Relaxed structures from a DFT study of interstitial C in SiC (P63mc)

They can include metastable forms and reference structures, such as a clean host or a free molecule. Learned potentials proposed many of the starting structures, and made any amorphous part.

A periodic cell (C201Si200, net moment 2 μB), relaxed in r2SCAN:
401
Lattice="15.3893 0 0 -7.6947 13.3275 0 0 0 20.1545" pbc="T T T"
Si 3.07 0.001 0.003
Si 6.147 0.004 -0.001
Si 1.534 2.667 0
Si 4.611 2.669 0.002
Si 7.687 2.671 -0.001
Si 13.845 2.667 -0.002
Si -0.003 5.333 0
Si 3.074 5.335 0
Si 6.151 5.338 0.003
Si 9.228 5.335 -0.001
Si 12.308 5.333 0.001
Si -1.542 7.999 0.001
Si 1.535 8.001 -0.002
Si 10.768 7.999 0.004
Si -3.084 10.665 -0.001
C 6.055 10.72 1.751
C 6.147 0.004 1.888
C 9.217 0.009 1.882
C 12.283 0.02 1.869
C 1.535 2.665 1.89
C 4.611 2.669 1.892
C 7.687 2.672 1.888
C 10.761 2.674 1.883
C 13.846 2.665 1.888
C -3.079 5.331 1.891
C 0 5.331 1.889
C 3.077 5.335 1.89
C 6.155 5.344 1.896
C 9.228 5.337 1.887
C -4.618 7.997 1.899
C -1.539 7.998 1.891
C 1.537 8.001 1.888
C 4.616 8.005 1.89
C 7.692 8.006 1.866
C -3.086 10.664 1.887
C -0.013 10.668 1.883
C 3.046 10.677 1.869
C 9.224 10.66 1.866
C -4.628 13.322 1.896
C 7.687 13.324 1.89
Si 7.59 9.834 2.297
Si -0.004 1.774 2.519
Si 3.073 1.774 2.521
Si 6.151 1.78 2.52
Si 9.225 1.784 2.517
Si 12.297 1.788 2.512
Si -1.538 4.441 2.519
Si 1.539 4.442 2.52
Si 4.617 4.448 2.521
Si 7.693 4.448 2.521
Si 10.769 4.444 2.519
Si -3.074 7.106 2.523
Si 0.002 7.108 2.519
Si 3.079 7.113 2.519
Si 6.166 7.129 2.527
Si 9.232 7.113 2.527
Si -4.622 9.773 2.527
Si -1.542 9.776 2.519
Si 1.522 9.781 2.512
Si 4.583 9.794 2.486
Si -6.169 12.42 2.527
Si -3.083 12.438 2.521
Si -0.01 12.444 2.517
Si 3.058 12.45 2.509
Si 6.121 12.458 2.486
C 7.227 10.044 4.026
C 0.006 1.765 4.414
C 3.079 1.772 4.418
C 6.155 1.778 4.417
C 9.229 1.781 4.415
C 12.299 1.799 4.409
C -1.525 4.434 4.415
C 1.547 4.438 4.416
C 4.622 4.444 4.418
C 7.7 4.436 4.42
C 10.796 4.415 4.415
C 9.309 7.006 4.422
C -3.049 7.091 4.418
C 0.015 7.101 4.415
C 3.092 7.109 4.414
C 6.191 7.122 4.434
C -4.491 9.759 4.422
C -1.504 9.767 4.415
C 1.514 9.773 4.409
C 4.511 9.788 4.393
C -6.15 12.401 4.434
C -3.069 12.438 4.42
C -0.006 12.442 4.415
C 3.055 12.452 4.409
C 6.09 12.524 4.393
C 8.218 9.471 4.76
Si 6.157 0.004 5.042
Si 9.221 0.008 5.038
Si 12.272 0.046 5.034
Si -1.535 2.659 5.035
Si 1.541 2.66 5.039
Si 4.618 2.665 5.041
Si 7.692 2.663 5.042
Si 10.773 2.661 5.04
Si -3.063 5.317 5.039
Si 0.009 5.326 5.038
Si 3.083 5.332 5.039
Si 6.161 5.325 5.046
Si 9.269 5.27 5.048
Si -4.577 7.974 5.043
Si -1.519 7.991 5.039
Si 1.547 7.997 5.035
Si 4.627 8.014 5.035
Si -3.007 10.662 5.048
Si 0.004 10.664 5.04
Si 3.019 10.674 5.034
Si 5.943 10.785 5.014
Si -4.609 13.325 5.046
Si 7.684 13.31 5.035
Si 7.8 7.791 5.16
Si -5.925 10.674 5.16
C 3.089 0 6.938
C 6.161 0 6.933
C 9.233 0 6.93
C 12.308 0.001 6.926
C -1.534 2.66 6.926
C 1.543 2.661 6.928
C 4.62 2.664 6.93
C 7.697 2.661 6.933
C 10.777 2.657 6.931
C -3.069 5.323 6.93
C 0.007 5.327 6.928
C 3.084 5.33 6.928
C 6.162 5.321 6.938
C 9.244 5.308 6.942
C -4.603 7.989 6.934
C -1.528 7.993 6.93
C 1.547 7.996 6.926
C 4.624 7.997 6.923
C -3.053 10.664 6.942
C 0.01 10.663 6.931
C 3.076 10.665 6.926
C 6.166 10.656 6.89
C -7.691 13.321 6.923
C 7.715 7.933 7.015
C -6.091 10.677 7.015
Si 6.168 8.872 7.547
Si 7.712 11.547 7.547
Si 1.545 0.884 7.559
Si 4.624 0.891 7.565
Si 7.697 0.887 7.563
Si 10.773 0.885 7.563
Si 13.853 0.884 7.555
Si 0.004 3.55 7.557
Si 6.157 3.547 7.565
Si 9.241 3.539 7.569
Si 12.316 3.547 7.559
Si 3.081 3.552 7.559
Si -1.531 6.215 7.559
Si 1.545 6.218 7.557
Si 4.623 6.217 7.559
Si 7.704 6.174 7.611
Si 10.781 6.208 7.565
Si -3.063 8.884 7.565
Si 0.009 8.885 7.559
Si 3.083 8.886 7.555
Si 9.256 8.872 7.589
Si 4.619 11.549 7.555
Si -4.572 11.565 7.611
Si -1.522 11.552 7.569
Si 1.542 11.552 7.563
C 6.164 8.883 9.448
C 4.624 11.546 9.449
C 7.701 11.544 9.448
C 1.544 0.884 9.455
C 4.623 0.889 9.46
C 7.698 0.886 9.459
C 10.776 0.884 9.457
C 13.855 0.884 9.451
C 6.158 3.549 9.46
C 9.239 3.545 9.463
C 12.316 3.549 9.455
C 0.004 3.551 9.453
C 3.081 3.552 9.455
C -1.534 6.217 9.455
C 1.544 6.218 9.453
C 4.623 6.217 9.455
C 7.701 6.196 9.49
C 10.778 6.213 9.461
C -3.07 8.884 9.461
C 0.006 8.884 9.455
C 3.084 8.883 9.451
C 9.246 8.878 9.475
C 1.545 11.55 9.457
C -4.593 11.557 9.49
C -1.528 11.551 9.463
Si 3.086 0.005 10.091
Si 6.161 0 10.084
Si -1.534 2.662 10.076
Si 1.542 2.663 10.077
Si 4.619 2.664 10.082
Si 7.698 2.661 10.084
Si 10.778 2.66 10.081
Si -3.072 5.326 10.08
Si 0.005 5.328 10.077
Si 3.082 5.329 10.077
Si 6.156 5.321 10.091
Si 9.243 5.319 10.094
Si -4.606 7.99 10.088
Si -1.532 7.994 10.08
Si 1.545 7.995 10.076
Si 4.623 7.995 10.074
Si 7.701 7.988 10.082
Si -6.145 10.661 10.082
Si -3.062 10.66 10.094
Si 0.008 10.66 10.081
Si 3.083 10.66 10.074
Si 6.163 10.658 10.074
Si -7.69 13.323 10.074
Si 1.542 13.326 10.081
Si 4.622 13.324 10.074
C 3.081 0.003 11.976
C 6.157 0 11.971
C 9.235 -0.001 11.968
C -1.536 2.664 11.964
C 1.541 2.665 11.966
C 4.618 2.665 11.971
C 7.696 2.664 11.971
C 10.775 2.664 11.969
C -3.074 5.328 11.968
C 0.003 5.329 11.966
C 3.08 5.33 11.966
C 6.154 5.327 11.976
C 9.24 5.326 11.977
C -4.611 7.993 11.973
C -1.535 7.994 11.968
C 1.542 7.995 11.964
C 4.62 7.995 11.963
C 7.697 7.994 11.97
C -6.152 10.662 11.97
C -3.071 10.659 11.977
C 0.003 10.661 11.969
C 3.081 10.661 11.963
C 6.159 10.66 11.962
C -7.692 13.326 11.963
C 4.619 13.326 11.963
Si 0.002 1.776 12.595
Si 3.079 1.779 12.602
Si 6.156 1.777 12.601
Si 9.235 1.776 12.599
Si 12.314 1.776 12.594
Si -1.536 4.441 12.597
Si 1.541 4.442 12.597
Si 4.616 4.441 12.602
Si 7.696 4.441 12.602
Si 10.778 4.44 12.602
Si -3.073 7.105 12.601
Si 0.003 7.106 12.597
Si 3.08 7.107 12.595
Si 6.157 7.106 12.598
Si 9.237 7.106 12.6
Si -4.613 9.772 12.6
Si -1.534 9.77 12.602
Si 1.541 9.772 12.594
Si 4.619 9.772 12.592
Si 7.697 9.772 12.596
Si -6.154 12.439 12.598
Si -3.075 12.439 12.602
Si 0.001 12.438 12.599
Si 3.079 12.438 12.593
Si 6.158 12.438 12.592
C 0 1.779 14.49
C 3.077 1.779 14.496
C 6.154 1.778 14.496
C 9.232 1.779 14.493
C 12.311 1.781 14.487
C -1.538 4.443 14.492
C 1.538 4.443 14.493
C 4.614 4.442 14.496
C 7.694 4.443 14.496
C 10.774 4.443 14.495
C -3.076 7.107 14.495
C 0 7.107 14.492
C 3.076 7.108 14.49
C 6.154 7.108 14.492
C 9.234 7.108 14.493
C -4.617 9.773 14.493
C -1.539 9.772 14.495
C 1.536 9.772 14.487
C 4.615 9.774 14.486
C 7.694 9.774 14.489
C -6.157 12.44 14.492
C -3.079 12.439 14.496
C -0.002 12.439 14.493
C 3.076 12.44 14.487
C 6.155 12.441 14.486
Si -0.002 0.002 15.11
Si 3.076 0.002 15.116
Si 6.154 0.001 15.117
Si 9.231 0.001 15.112
Si 12.31 0.005 15.105
Si -1.54 2.667 15.113
Si 1.537 2.667 15.116
Si 4.615 2.667 15.119
Si 7.693 2.667 15.117
Si 10.772 2.667 15.114
Si -3.077 5.331 15.118
Si 0 5.331 15.116
Si 3.076 5.332 15.116
Si 6.153 5.332 15.116
Si 9.234 5.332 15.116
Si -4.616 7.996 15.115
Si -1.539 7.996 15.118
Si 1.538 7.997 15.113
Si 4.614 7.997 15.11
Si 7.694 7.997 15.112
Si -6.157 10.663 15.112
Si -3.078 10.661 15.116
Si -0.002 10.662 15.114
Si 3.073 10.661 15.105
Si 6.153 10.664 15.107
C -0.004 0.005 16.997
C 3.074 0.003 17.004
C 6.151 0.002 17.005
C 9.227 0.004 16.999
C 12.305 0.011 16.988
C 1.535 2.668 17.005
C 4.613 2.668 17.008
C 7.69 2.669 17.005
C 10.768 2.671 17.002
C 13.847 2.668 17.003
C -3.08 5.333 17.006
C -0.003 5.333 17.005
C 3.074 5.333 17.005
C 6.151 5.333 17.004
C 9.232 5.334 17.004
C -4.618 7.997 17.003
C -1.542 7.997 17.006
C 1.535 7.998 17.003
C 4.61 7.998 16.997
C 7.692 7.998 16.998
C -3.081 10.662 17.004
C -0.007 10.663 17.002
C 3.065 10.663 16.988
C 6.147 10.667 16.993
C 9.231 10.664 16.998
Si 1.534 0.89 17.634
Si 4.611 0.891 17.637
Si 7.688 0.892 17.634
Si 10.765 0.895 17.626
Si 13.845 0.891 17.629
Si -0.004 3.556 17.635
Si 3.074 3.556 17.637
Si 6.151 3.558 17.637
Si 9.229 3.558 17.634
Si 12.308 3.556 17.634
Si -1.541 6.221 17.637
Si 1.536 6.222 17.635
Si 4.613 6.223 17.634
Si 7.691 6.22 17.63
Si 10.77 6.222 17.636
Si -3.081 8.886 17.636
Si -0.004 8.887 17.634
Si 3.073 8.889 17.629
Si 6.149 8.886 17.62
Si 9.231 8.886 17.628
Si -4.619 11.554 17.63
Si -1.544 11.553 17.634
Si 1.53 11.555 17.626
Si 4.596 11.562 17.603
Si 7.691 11.556 17.62
C 1.532 0.89 19.531
C 4.608 0.892 19.533
C 7.684 0.895 19.528
C 10.757 0.9 19.519
C 13.842 0.89 19.526
C -0.005 3.556 19.531
C 3.072 3.557 19.532
C 6.149 3.56 19.533
C 9.226 3.56 19.528
C 12.306 3.557 19.53
C -1.542 6.221 19.533
C 1.535 6.223 19.531
C 4.612 6.225 19.531
C 7.689 6.22 19.522
C 10.769 6.223 19.533
C -3.082 8.887 19.533
C -0.005 8.889 19.53
C 3.072 8.891 19.526
C 6.147 8.891 19.509
C 9.231 8.887 19.521
C -4.62 11.556 19.522
C -1.548 11.555 19.528
C 1.521 11.559 19.519
C 4.575 11.575 19.476
C 7.685 11.556 19.509
Si 9.221 0.007 20.147
Si 12.291 0.011 20.135
Si 15.382 -0.001 20.149
Si 10.763 2.672 20.149
Si 4.614 8.004 20.149
Si 7.69 7.995 20.131
Si -6.157 10.668 20.131
Si -0.01 10.667 20.149
Si 3.058 10.674 20.135
Si 6.104 10.692 20.07
